Relaxed point defects in TiSe3TeLi3Na (Pnma)

Each is one defect in a periodic cell, named by the atoms that it adds and removes. Nearby atoms may have rearranged, and its site needn't be the most stable one. Unless it was free, the lattice is the bulk crystal's, which may come from another functional.

Li in place of one Se atom (Li25Na8Se23Te8Ti8, charge +2, atomic moments summing to 0.8 μB), loosely relaxed in r2SCAN+rVV10:
72
Lattice="0 8.693 -7.0482 0 8.693 7.0482 14.6208 0 0" pbc="T T T"
Li 11.907 8.679 -6.168
Se 2.297 8.934 -5.265
Te 13.33 10.867 -5.27
Se 9.599 8.858 -5.224
Se 6.109 6.389 -5.085
Li 8.66 6.479 -4.677
Li 4.759 8.444 -4.725
Ti 8.627 10.866 -4.456
Li 3.506 10.868 -3.956
Na 14.332 8.622 -3.471
Na 14.612 4.368 -3.429
Li 10.01 4.252 -2.687
Ti 6.059 6.516 -2.702
Li 10.049 8.664 -2.687
Li 10.053 13.064 -2.688
Li 6.208 10.861 -2.446
Se 5.013 8.616 -2.114
Se 8.748 10.866 -2.053
Se 5.014 13.108 -2.115
Se 5 4.55 -1.858
Te 8.547 6.499 -1.864
Te 1.184 6.591 -1.662
Te 1.174 15.147 -1.661
Se 12.285 4.534 -1.641
Se 1.237 2.175 -1.435
Se 12.219 8.556 -1.405
Se 12.223 13.179 -1.406
Li 13.25 2.175 -1.075
Li 2.645 4.302 -0.91
Ti 13.286 6.531 -0.812
Ti 13.284 15.206 -0.814
Li 3.073 8.257 -0.616
Li 3.085 13.502 -0.611
Li 10.894 10.868 -0.248
Na 7.373 4.3 -0.108
Na 7.291 8.665 -0.084
Na 7.293 13.053 -0.085
Ti 1.171 2.174 0.931
Li 11.91 4.364 0.882
Li 1.224 6.471 1.174
Li 12.071 8.527 1.174
Li 12.071 13.208 1.172
Li 1.22 15.268 1.173
Ti 1.33 10.87 1.343
Se 13.319 6.411 1.577
Se 13.316 15.327 1.574
Se 2.338 8.723 1.738
Se 9.641 8.92 1.737
Te 6.044 10.862 1.686
Se 9.642 12.81 1.737
Se 2.338 13.018 1.737
Te 6.094 2.171 1.757
Se 2.295 4.108 1.786
Se 9.6 4.181 1.824
Te 13.373 10.867 1.793
Se 6.114 6.641 1.964
Li 4.76 4.592 2.323
Li 8.663 6.557 2.377
Ti 8.531 10.865 2.546
Li 4.656 8.667 2.643
Li 4.655 13.056 2.643
Na 14.333 4.42 3.577
Na 14.611 8.677 3.622
Ti 6.061 6.517 4.348
Li 10.007 8.784 4.363
Li 5.965 10.863 4.536
Se 8.549 10.866 4.919
Te 8.551 6.531 5.191
Se 4.998 8.482 5.192
Se 12.283 8.51 5.407
Li 2.643 8.742 6.136
Na 7.373 8.737 6.938

Li in place of one Se atom (Li25Na8Se23Te8Ti8, charge +4, atomic moments summing to 0.5 μB), loosely relaxed in r2SCAN+rVV10:
72
Lattice="0 8.693 -7.0482 0 8.693 7.0482 14.6208 0 0" pbc="T T T"
Li 11.875 8.641 -6.209
Se 2.246 8.927 -5.283
Se 9.582 8.861 -5.241
Li 8.62 6.469 -4.769
Li 4.726 8.475 -4.76
Ti 8.601 10.868 -4.481
Li 3.44 10.863 -3.943
Na 14.278 8.645 -3.494
Na 14.281 13.082 -3.485
Na 0.059 4.45 -3.429
Ti 6.064 6.56 -2.784
Li 10.006 4.26 -2.698
Li 10.098 8.709 -2.719
Li 10.098 13.045 -2.716
Li 6.173 10.873 -2.469
Se 4.987 8.591 -2.138
Se 8.717 10.872 -2.071
Se 4.988 13.145 -2.133
Te 8.536 6.527 -1.941
Se 4.913 4.711 -1.777
Se 12.332 4.648 -1.68
Te 1.245 6.722 -1.567
Te 1.24 15.012 -1.576
Se 1.174 2.179 -1.462
Se 12.256 8.644 -1.309
Se 12.267 13.084 -1.322
Li 13.181 2.165 -1.126
Li 2.576 4.235 -0.875
Ti 13.321 6.601 -0.757
Ti 13.322 15.135 -0.774
Li 3.958 7.087 -0.369
Li 3.94 14.658 -0.395
Li 10.682 10.875 -0.186
Na 7.374 4.331 -0.123
Na 7.304 8.732 -0.13
Na 7.304 12.997 -0.139
Li 11.879 4.395 0.846
Ti 1.107 2.171 0.917
Ti 1.248 10.869 1.073
Li 1.203 6.453 1.245
Li 12.035 13.213 1.248
Li 1.197 15.268 1.225
Li 12.026 8.515 1.268
Se 13.319 6.416 1.622
Se 2.299 8.846 1.566
Se 2.294 12.881 1.601
Se 13.317 15.316 1.61
Te 6.058 2.172 1.73
Te 13.263 2.175 1.737
Se 9.604 8.934 1.743
Se 9.61 12.79 1.732
Se 2.247 4.103 1.773
Se 9.58 4.179 1.796
Te 5.999 10.867 1.768
Se 5.983 6.68 1.87
Te 13.45 10.862 1.873
Se 5.984 15.048 1.869
Li 4.729 4.561 2.3
Li 8.615 6.56 2.291
Ti 8.486 10.865 2.585
Li 4.566 8.7 2.707
Li 4.574 13.03 2.706
Na 0.068 8.598 3.63
Ti 6.064 6.483 4.268
Li 10.001 8.77 4.364
Li 5.933 10.86 4.638
Se 8.54 10.874 4.957
Te 8.526 6.51 5.113
Se 4.908 8.333 5.272
Se 12.326 8.401 5.363
Li 2.563 8.797 6.158
Na 7.381 8.718 6.92

Li in place of one Te atom (Li25Na8Se24Te7Ti8, charge +1), loosely relaxed in r2SCAN+rVV10:
72
Lattice="0 8.693 -7.0482 0 8.693 7.0482 14.6208 0 0" pbc="T T T"
Li 11.982 8.445 -6.225
Se 2.296 8.802 -5.457
Te 6.114 10.863 -5.218
Se 6.141 6.541 -4.983
Se 9.839 8.962 -4.989
Li 8.711 6.517 -4.517
Li 4.635 8.595 -4.445
Ti 8.559 10.863 -4.312
Li 11.553 10.855 -3.857
Na 0.076 8.835 -3.621
Li 10.016 4.259 -2.626
Ti 6.078 6.496 -2.6
Li 9.886 8.699 -2.397
Li 5.982 10.863 -2.386
Li 9.888 13.026 -2.395
Se 5.016 4.494 -1.891
Te 1.22 6.566 -1.863
Se 5.037 8.504 -1.876
Se 8.572 10.863 -1.934
Se 5.039 13.223 -1.878
Se 12.349 8.688 -1.842
Se 12.351 13.049 -1.838
Se 12.347 4.538 -1.672
Te 8.579 6.456 -1.702
Te 8.574 15.269 -1.707
Se 1.18 2.171 -1.54
Se 1.347 10.867 -1.526
Li 13.262 2.174 -1.121
Ti 13.358 6.616 -1.053
Li 2.644 4.301 -1.011
Li 2.71 8.744 -0.963
Li 13.464 10.867 -1.034
Li 2.713 12.99 -0.958
Ti 13.361 15.117 -1.045
Na 7.351 0.057 0.009
Na 7.353 4.277 0.012
Na 7.273 8.61 0.085
Na 7.272 13.115 0.086
Ti 1.382 2.174 0.827
Li 11.988 4.587 0.821
Li 11.931 8.744 0.78
Li 11.934 12.992 0.788
Ti 1.335 10.865 0.871
Li 1.307 6.558 0.955
Li 1.31 15.179 0.966
Se 13.356 6.637 1.327
Se 13.36 15.097 1.334
Se 2.292 4.243 1.588
Se 2.353 8.844 1.6
Se 2.352 12.885 1.603
Te 13.443 10.865 1.702
Te 6.101 10.863 1.761
Se 9.65 8.847 1.867
Se 9.65 12.879 1.866
Se 9.847 4.066 2.063
Se 6.143 6.489 2.067
Li 8.714 6.513 2.53
Li 4.629 4.439 2.602
Li 4.681 8.606 2.575
Ti 8.6 10.863 2.592
Li 4.681 13.118 2.578
Na 0.063 4.216 3.418
Na 0.032 8.696 3.471
Na 0.023 13.035 3.466
Ti 6.083 6.535 4.449
Li 10.015 8.773 4.423
Li 6.016 10.861 4.546
Se 8.594 10.863 4.983
Te 1.223 6.476 5.193
Se 5.018 8.534 5.156
Se 12.348 8.501 5.382
Li 2.647 8.739 6.038

Li in place of one Te atom (Li25Na8Se24Te7Ti8, charge +3), loosely relaxed in r2SCAN+rVV10:
72
Lattice="0 8.693 -7.0482 0 8.693 7.0482 14.6208 0 0" pbc="T T T"
Na 7.259 8.596 -6.935
Se 2.158 8.982 -5.368
Te 6.074 10.863 -5.263
Se 9.723 8.916 -5.232
Se 6.091 6.523 -4.947
Li 8.631 6.503 -4.518
Li 4.633 8.614 -4.39
Ti 8.572 10.865 -4.447
Na 0.149 4.561 -3.586
Na 14.519 8.625 -3.357
Na 14.528 13.107 -3.356
Li 10.171 4.34 -2.674
Ti 6.104 6.518 -2.566
Li 10.081 8.76 -2.608
Li 10.083 12.967 -2.608
Li 6.041 10.863 -2.454
Se 8.648 10.866 -2.088
Se 5.109 4.49 -1.845
Se 5.057 8.519 -1.839
Se 5.055 13.206 -1.84
Te 1.341 6.526 -1.657
Te 8.644 6.514 -1.746
Te 8.646 15.212 -1.745
Se 1.455 2.171 -1.591
Te 1.336 15.208 -1.649
Se 12.317 8.352 -1.401
Se 1.098 10.867 -1.409
Se 12.322 13.378 -1.402
Se 12.385 4.361 -1.332
Li 2.806 4.323 -0.899
Li 2.714 8.841 -0.934
Li 2.713 12.895 -0.927
Li 13.185 10.867 -0.782
Ti 13.513 6.405 -0.716
Ti 13.512 15.327 -0.718
Li 10.689 2.161 0.02
Na 7.387 8.721 0.015
Na 7.386 13.007 0.013
Na 7.266 4.432 0.108
Li 10.732 5.812 0.163
Li 10.728 15.921 0.166
Ti 1.227 2.172 0.709
Ti 1.319 10.865 0.979
Li 1.447 6.565 1.117
Li 1.443 15.17 1.124
Li 12.17 8.603 1.161
Li 12.169 13.126 1.16
Se 13.471 6.435 1.648
Se 2.435 8.887 1.647
Se 13.467 15.298 1.647
Se 2.155 4.058 1.677
Se 2.43 12.844 1.651
Se 9.728 4.118 1.816
Se 9.751 8.797 1.854
Te 6.286 10.865 1.873
Se 9.751 12.933 1.851
Se 6.092 6.505 2.097
Te 13.479 10.863 2.052
Li 8.632 6.53 2.529
Li 4.762 8.67 2.637
Ti 8.793 10.865 2.611
Li 4.758 13.055 2.641
Li 4.631 4.417 2.657
Na 0.158 8.476 3.466
Li 10.167 8.697 4.376
Ti 6.104 6.512 4.479
Li 6.221 10.864 4.671
Se 8.861 10.867 5.015
Li 13.399 10.864 4.977
Se 5.111 8.542 5.2
Se 12.379 8.68 5.724
Li 2.811 8.716 6.151

Li in place of one Te atom (Li25Na8Se24Te7Ti8, charge +2, atomic moments summing to 0.7 μB), loosely relaxed in r2SCAN+rVV10:
72
Lattice="0 8.693 -7.0482 0 8.693 7.0482 14.6208 0 0" pbc="T T T"
Na 7.21 8.583 -6.886
Se 2.332 8.702 -5.286
Se 9.653 8.932 -5.167
Te 6.041 10.864 -5.193
Se 6.144 6.502 -4.906
Li 8.665 6.471 -4.476
Li 4.654 8.564 -4.327
Ti 8.504 10.86 -4.345
Na 14.567 8.645 -3.611
Li 10.137 4.314 -2.674
Ti 6.145 6.496 -2.524
Li 10.038 8.772 -2.532
Li 10.041 12.949 -2.534
Li 5.983 10.862 -2.361
Se 8.585 10.863 -1.993
Se 5.1 4.49 -1.823
Te 1.291 6.523 -1.764
Se 5.089 8.482 -1.779
Se 5.088 13.242 -1.783
Te 8.677 6.487 -1.681
Se 12.383 8.478 -1.663
Se 12.382 13.26 -1.659
Te 8.681 15.233 -1.682
Se 12.37 4.4 -1.502
Se 1.26 10.867 -1.515
Se 1.462 2.172 -1.438
Li 13.586 2.177 -1.094
Li 2.71 8.784 -0.952
Li 13.352 10.868 -1.004
Li 2.709 12.952 -0.953
Li 2.771 4.392 -0.865
Ti 13.466 6.481 -0.908
Ti 13.462 15.259 -0.899
Li 10.384 2.154 0.075
Na 7.353 8.657 0.083
Na 7.35 13.068 0.084
Na 7.223 4.435 0.163
Li 11.033 5.518 0.395
Li 11.018 16.195 0.395
Ti 1.796 2.174 0.914
Li 12.076 8.694 0.896
Ti 1.325 10.867 0.882
Li 12.081 13.039 0.902
Li 1.35 6.606 1.054
Li 1.349 15.132 1.058
Se 13.345 6.534 1.46
Se 13.345 15.203 1.47
Se 2.39 8.878 1.625
Se 2.388 12.857 1.624
Se 2.328 4.341 1.759
Te 13.457 10.863 1.791
Se 9.663 4.091 1.88
Se 9.72 8.832 1.855
Te 6.211 10.864 1.872
Se 9.721 12.897 1.855
Se 6.147 6.526 2.136
Li 8.669 6.558 2.567
Ti 8.719 10.865 2.622
Li 4.652 4.469 2.716
Li 4.696 8.632 2.651
Li 4.693 13.092 2.657
Na 14.564 4.407 3.435
Na 0.072 8.691 3.5
Na 0.073 13.045 3.497
Li 10.134 8.72 4.374
Ti 6.147 6.534 4.518
Li 6.148 10.862 4.672
Se 8.777 10.865 5.038
Se 5.1 8.54 5.22
Te 1.294 6.524 5.284
Se 12.361 8.649 5.561
Li 2.777 8.649 6.187

Li in place of one Ti atom (Li25Na8Se24Te8Ti7, charge -3), loosely relaxed in r2SCAN+rVV10:
72
Lattice="0 8.693 -7.0482 0 8.693 7.0482 14.6208 0 0" pbc="T T T"
Li 12.003 8.731 -6.056
Se 2.372 8.598 -5.307
Te 6.011 10.867 -5.278
Se 9.524 8.838 -5.225
Se 6.119 6.473 -4.987
Te 13.21 10.862 -5.016
Li 8.658 6.502 -4.551
Li 4.568 8.54 -4.452
Ti 8.518 10.866 -4.482
Na 0.08 8.648 -3.678
Li 9.998 8.787 -2.679
Li 10.001 12.945 -2.68
Ti 6.074 6.502 -2.61
Li 10.022 4.239 -2.528
Li 5.96 10.866 -2.501
Se 8.539 10.868 -2.085
Se 4.964 4.549 -1.884
Se 5.065 8.515 -1.858
Se 5.063 13.216 -1.858
Te 1.163 6.469 -1.769
Te 8.576 6.51 -1.758
Se 12.264 8.47 -1.691
Se 12.268 13.257 -1.692
Se 1.349 2.17 -1.596
Se 12.333 4.391 -1.597
Se 1.325 10.862 -1.599
Li 13.326 10.862 -1.4
Li 2.63 8.694 -1.074
Li 2.628 13.032 -1.074
Ti 13.317 6.464 -0.933
Ti 13.315 15.264 -0.934
Li 13.653 2.168 -0.695
Li 2.524 4.159 -0.704
Na 7.192 4.416 0.046
Na 7.344 8.71 0.018
Na 7.343 13.022 0.017
Na 7.192 17.314 0.047
Li 11.969 8.635 0.849
Ti 1.284 10.863 0.77
Li 11.971 13.09 0.848
Li 12.005 4.302 0.995
Li 1.386 2.17 1.116
Li 1.293 6.499 1.051
Li 1.292 15.231 1.054
Se 13.289 6.545 1.446
Se 13.285 15.184 1.444
Se 2.326 8.866 1.501
Se 2.323 12.861 1.502
Te 13.403 10.863 1.564
Se 2.37 4.438 1.741
Se 9.525 4.201 1.823
Te 6.059 10.867 1.794
Se 9.632 8.878 1.923
Se 9.633 12.853 1.923
Se 6.119 6.563 2.06
Li 8.658 6.535 2.497
Li 4.566 4.499 2.597
Li 4.566 8.586 2.596
Li 4.563 13.147 2.596
Ti 8.547 10.866 2.65
Na 0.076 4.386 3.367
Na 0.169 8.986 3.667
Na 0.166 12.732 3.669
Ti 6.075 6.535 4.437
Li 10.019 8.8 4.521
Li 5.898 10.866 4.607
Se 8.498 10.868 5.027
Se 4.965 8.49 5.164
Te 8.577 6.527 5.292
Te 1.166 6.564 5.28
Se 12.331 8.641 5.449
Li 2.524 8.875 6.343

Li in place of one Ti atom (Li25Na8Se24Te8Ti7, charge -2, atomic moments summing to 0.6 μB), loosely relaxed in r2SCAN+rVV10:
72
Lattice="0 8.693 -7.0482 0 8.693 7.0482 14.6208 0 0" pbc="T T T"
Na 7.242 8.664 -6.996
Li 12.002 8.659 -6.136
Se 2.337 8.606 -5.325
Se 9.604 8.857 -5.179
Te 6.046 10.868 -5.246
Te 13.314 10.863 -5.217
Se 6.105 6.496 -4.978
Li 8.651 6.513 -4.545
Li 4.547 8.564 -4.427
Ti 8.551 10.866 -4.442
Na 0.063 8.654 -3.662
Li 9.999 4.253 -2.565
Ti 6.057 6.503 -2.597
Li 9.979 8.76 -2.612
Li 9.978 12.972 -2.612
Li 5.98 10.865 -2.468
Se 8.557 10.866 -2.054
Se 4.96 4.53 -1.872
Te 1.169 6.501 -1.764
Se 5.043 8.518 -1.845
Se 5.044 13.211 -1.846
Se 12.316 4.472 -1.655
Te 8.567 6.5 -1.743
Se 12.302 8.538 -1.713
Se 12.301 13.185 -1.713
Te 8.563 15.231 -1.739
Se 1.294 10.862 -1.563
Se 1.252 2.171 -1.545
Li 13.35 10.861 -1.199
Ti 13.329 6.514 -0.96
Li 2.631 8.72 -1.033
Li 2.633 13.003 -1.032
Ti 13.321 15.217 -0.953
Li 13.453 2.172 -0.936
Li 2.531 4.197 -0.755
Na 7.314 8.692 0.024
Na 7.314 13.036 0.024
Na 7.242 4.377 0.051
Li 11.95 8.655 0.847
Ti 1.277 10.862 0.819
Li 11.953 13.071 0.85
Li 12.004 4.376 0.913
Li 1.601 2.169 1.037
Li 1.286 6.52 1.056
Li 1.284 15.206 1.058
Se 13.295 6.562 1.416
Se 13.29 15.167 1.429
Se 2.319 8.864 1.55
Te 13.399 10.861 1.647
Se 2.32 12.861 1.551
Se 2.333 4.427 1.725
Te 6.058 10.864 1.791
Se 9.604 4.184 1.869
Se 9.618 8.868 1.9
Se 9.619 12.862 1.902
Se 6.104 6.538 2.073
Li 8.649 6.525 2.505
Li 4.544 4.473 2.622
Li 4.589 8.589 2.599
Ti 8.549 10.865 2.634
Li 4.589 13.141 2.599
Na 0.062 4.383 3.391
Na 0.147 8.909 3.661
Na 0.149 12.818 3.659
Ti 6.057 6.533 4.452
Li 9.994 8.785 4.483
Li 5.928 10.865 4.595
Se 8.518 10.868 5.016
Se 4.962 8.504 5.177
Te 1.186 6.535 5.282
Se 12.31 8.571 5.392
Li 2.534 8.84 6.292

Ti in place of one Se atom (Li24Na8Se23Te8Ti9, charge +2, atomic moments summing to 1.6 μB), loosely relaxed in r2SCAN+rVV10:
72
Lattice="0 8.693 -7.0482 0 8.693 7.0482 14.6208 0 0" pbc="T T T"
Na 7.314 8.701 -6.965
Li 11.676 8.84 -6.11
Te 13.546 10.706 -5.279
Te 6.011 10.895 -5.179
Se 9.517 8.837 -5.016
Se 6.14 6.483 -4.897
Li 8.674 6.498 -4.434
Li 4.91 8.587 -4.321
Ti 8.517 10.868 -4.289
Na 0.154 4.619 -3.574
Na 0.105 8.607 -3.36
Na 0.188 12.914 -3.337
Li 10.065 4.272 -2.457
Ti 6.147 6.468 -2.506
Li 10.033 8.784 -2.475
Li 10.103 12.914 -2.453
Li 5.998 10.876 -2.343
Se 8.575 10.868 -1.907
Se 5.121 4.434 -1.83
Se 5.069 8.483 -1.793
Se 5.077 13.231 -1.84
Te 8.651 15.211 -1.683
Se 1.113 2.182 -1.554
Te 8.649 6.495 -1.639
Te 1.41 6.358 -1.483
Se 12.418 8.432 -1.547
Se 12.539 13.075 -1.522
Te 1.204 15.49 -1.53
Se 12.519 4.374 -1.435
Se 1.399 10.841 -1.292
Li 13.375 10.726 -1.012
Ti 13.193 15.379 -1.008
Li 2.843 13.096 -0.846
Li 3.04 3.843 -0.667
Ti 13.502 6.456 -0.748
Li 2.849 8.672 -0.665
Ti 14.488 0.361 -0.212
Na 7.369 4.31 0.096
Na 7.423 8.7 0.062
Na 7.393 13.078 0.067
Ti 0.194 3.918 0.154
Li 0.147 13.416 0.242
Li 11.935 8.619 0.95
Li 11.889 13.279 0.955
Li 11.866 4.18 1.1
Ti 1.422 10.852 1.089
Li 1.579 6.482 1.335
Se 13.423 15.536 1.392
Se 13.485 6.248 1.63
Se 2.189 4.093 1.679
Se 2.343 12.945 1.665
Te 6.165 10.9 1.796
Te 13.458 10.992 1.807
Se 2.44 8.851 1.946
Se 9.605 4.161 2.026
Se 9.7 8.867 1.98
Se 9.708 12.916 2.014
Se 6.148 6.481 2.085
Li 8.702 6.519 2.545
Li 4.53 4.481 2.634
Li 4.926 8.618 2.591
Ti 8.657 10.893 2.693
Li 4.723 13.103 2.668
Na 14.453 8.431 3.253
Ti 6.147 6.527 4.469
Li 9.909 8.775 4.522
Li 6.116 10.835 4.597
Li 13.331 10.974 4.636
Li 2.694 9.057 4.672
Se 8.634 10.883 5.081
Se 5.08 8.542 5.189
Se 12.327 8.858 5.378

Ti in place of one Se atom (Li24Na8Se23Te8Ti9, charge +4, atomic moments summing to 1.7 μB), loosely relaxed in r2SCAN+rVV10:
72
Lattice="0 8.693 -7.0482 0 8.693 7.0482 14.6208 0 0" pbc="T T T"
Na 7.31 8.645 -6.94
Li 11.516 8.981 -6.263
Te 13.491 10.777 -5.274
Te 5.99 10.833 -5.179
Se 9.504 8.774 -4.985
Se 6.149 6.423 -4.88
Li 8.671 6.434 -4.407
Li 4.922 8.517 -4.323
Ti 8.495 10.807 -4.279
Na 14.484 4.961 -3.775
Na 0.273 8.775 -3.277
Na 0.294 12.949 -3.303
Ti 6.153 6.426 -2.492
Li 9.984 8.726 -2.47
Li 9.997 12.872 -2.481
Li 10.002 4.23 -2.444
Li 5.987 10.812 -2.326
Se 8.569 10.814 -1.896
Se 5.137 4.391 -1.815
Se 5.041 8.429 -1.797
Se 5.093 13.189 -1.833
Te 8.652 6.458 -1.606
Se 12.477 8.505 -1.601
Se 12.537 13.167 -1.596
Te 8.666 15.169 -1.647
Se 1.091 2.184 -1.491
Te 1.423 6.288 -1.505
Se 12.595 4.443 -1.446
Se 1.423 10.981 -1.24
Ti 13.227 15.38 -1.053
Li 13.428 10.787 -1.016
Ti 13.524 6.543 -0.774
Li 3.179 3.616 -0.65
Li 2.892 8.75 -0.632
Li 3.007 13.185 -0.606
Ti 14.46 0.465 -0.162
Na 7.37 4.26 0.108
Na 7.371 8.649 0.082
Na 7.396 13.028 0.097
Li 0.181 13.297 0.104
Ti 0.303 3.873 0.258
Li 11.742 8.932 0.796
Li 11.772 13.282 0.861
Li 11.8 4.32 1.029
Ti 1.417 10.906 1.152
Li 1.673 6.538 1.273
Se 13.34 15.638 1.316
Se 2.228 4.076 1.642
Se 13.634 6.126 1.58
Te 6.146 10.861 1.822
Te 13.431 11.049 1.782
Se 2.263 12.997 1.821
Se 9.606 4.084 2.027
Se 9.654 8.795 2.006
Se 2.428 8.882 1.967
Se 9.708 12.857 2.045
Se 6.154 6.444 2.115
Li 8.702 6.44 2.559
Li 4.953 8.578 2.621
Li 4.675 4.428 2.679
Ti 8.638 10.84 2.717
Li 4.731 13.063 2.704
Na 14.399 8.406 3.144
Ti 6.159 6.497 4.501
Li 9.857 8.719 4.516
Li 13.333 11.04 4.544
Li 2.749 9.103 4.596
Li 6.126 10.781 4.628
Se 8.642 10.828 5.109
Se 5.057 8.493 5.227
Se 12.38 8.858 5.322
Te 1.201 6.855 5.553

Ti in place of one Se atom (Li24Na8Se23Te8Ti9, charge +6), loosely relaxed in r2SCAN+rVV10:
72
Lattice="0 8.693 -7.0482 0 8.693 7.0482 14.6208 0 0" pbc="T T T"
Li 4.778 8.319 -6.19
Li 11.931 8.681 -6.092
Se 13.367 6.662 -5.335
Te 13.436 10.865 -5.251
Se 9.609 8.931 -5.129
Se 2.549 9.075 -5.112
Li 8.651 6.519 -4.747
Ti 8.567 10.865 -4.308
Ti 4.069 10.87 -3.97
Na 14.533 4.599 -3.35
Na 14.232 8.668 -3.322
Na 14.266 13.058 -3.328
Ti 5.937 6.701 -2.843
Li 10.051 4.295 -2.695
Li 10.177 8.717 -2.581
Li 10.184 13.003 -2.573
Se 4.858 8.969 -2.415
Se 4.861 12.753 -2.394
Te 8.405 6.636 -2.009
Se 8.72 10.86 -1.92
Se 5.004 4.709 -1.837
Te 1.222 6.695 -1.553
Se 12.255 4.649 -1.53
Te 1.23 15.055 -1.546
Se 1.249 2.179 -1.426
Li 6.2 10.852 -1.443
Li 2.554 4.332 -1.316
Se 12.295 8.684 -1.169
Se 12.312 13.049 -1.18
Li 13.215 2.18 -1.103
Ti 13.31 6.598 -0.663
Ti 13.313 15.143 -0.672
Li 3.12 8.402 -0.626
Li 3.136 13.365 -0.602
Na 7.746 4.294 -0.287
Li 10.805 10.863 -0.098
Na 7.402 13.136 0.046
Na 7.423 8.565 0.058
Li 4.775 4.721 0.84
Ti 1.263 2.181 0.935
Li 11.939 4.37 0.972
Ti 0.972 10.879 1.226
Li 1.262 6.499 1.265
Li 1.253 15.254 1.278
Te 6.102 2.179 1.427
Li 12.099 8.502 1.374
Li 12.09 13.238 1.357
Te 6.006 10.851 1.612
Se 13.382 6.388 1.721
Se 2.182 8.933 1.716
Se 2.179 12.821 1.733
Se 9.655 8.916 1.799
Se 9.65 12.802 1.786
Se 2.552 3.976 1.946
Se 9.617 4.104 1.928
Se 6.026 6.648 1.889
Se 6.012 15.059 1.874
Li 8.661 6.508 2.326
Te 13.272 10.875 2.294
Ti 8.515 10.86 2.553
Li 4.569 13.008 2.649
Li 4.565 8.695 2.652
Na 14.557 8.469 3.699
Ti 5.949 6.323 4.22
Li 10.05 8.739 4.365
Li 5.941 10.856 4.587
Se 8.547 10.865 4.925
Te 8.416 6.394 5.061
Se 5.002 8.311 5.219
Se 12.265 8.403 5.506
Li 2.559 8.723 5.774
Na 7.731 8.746 6.761

Ti in place of one Se atom (Li24Na8Se23Te8Ti9, charge +3, atomic moments summing to 2.5 μB), loosely relaxed in r2SCAN+rVV10:
72
Lattice="0 8.693 -7.0482 0 8.693 7.0482 14.6208 0 0" pbc="T T T"
Na 7.311 8.648 -6.942
Li 11.643 8.918 -6.204
Te 13.547 10.774 -5.272
Te 6.006 10.847 -5.175
Se 9.535 8.795 -5.006
Se 6.146 6.437 -4.882
Li 8.677 6.457 -4.418
Li 4.924 8.539 -4.313
Ti 8.516 10.819 -4.285
Na 14.558 4.862 -3.711
Na 0.188 8.739 -3.347
Na 0.286 12.931 -3.331
Ti 6.152 6.435 -2.492
Li 10.005 8.738 -2.475
Li 10.041 12.882 -2.477
Li 10.033 4.24 -2.447
Li 6.003 10.827 -2.334
Se 8.581 10.824 -1.9
Se 5.137 4.396 -1.815
Se 5.055 8.445 -1.786
Se 5.085 13.187 -1.837
Te 8.65 15.169 -1.657
Te 8.654 6.465 -1.616
Se 12.451 8.496 -1.575
Se 12.538 13.141 -1.599
Se 1.065 2.207 -1.497
Te 1.405 6.38 -1.541
Te 1.233 15.474 -1.515
Se 12.578 4.453 -1.45
Se 1.413 10.946 -1.241
Li 13.408 10.783 -1.021
Ti 13.239 15.365 -1.043
Ti 13.526 6.543 -0.777
Li 3.058 3.799 -0.716
Li 2.865 8.738 -0.652
Li 2.952 13.156 -0.672
Ti 14.542 0.325 -0.144
Na 7.366 4.271 0.113
Na 7.389 8.657 0.08
Na 7.395 13.028 0.091
Li 0.164 13.309 0.141
Ti 0.261 3.948 0.229
Li 11.824 8.821 0.867
Li 11.801 13.298 0.862
Li 11.847 4.247 1.057
Ti 1.408 10.89 1.146
Li 1.611 6.564 1.263
Se 13.336 15.526 1.339
Se 2.224 4.172 1.63
Se 13.568 6.2 1.585
Te 6.148 10.863 1.82
Te 13.426 11.034 1.796
Se 2.29 12.978 1.788
Se 9.61 4.107 2.021
Se 9.667 8.812 2.004
Se 2.431 8.879 1.97
Se 9.709 12.869 2.035
Se 6.152 6.449 2.102
Li 8.7 6.458 2.559
Li 4.931 8.58 2.613
Li 4.608 4.443 2.65
Ti 8.643 10.851 2.714
Li 4.727 13.069 2.698
Na 14.412 8.429 3.209
Ti 6.148 6.495 4.488
Li 9.881 8.727 4.537
Li 6.118 10.787 4.625
Li 13.314 10.995 4.608
Li 2.709 9.112 4.653
Se 8.638 10.846 5.102
Se 5.059 8.499 5.213
Se 12.34 8.81 5.349
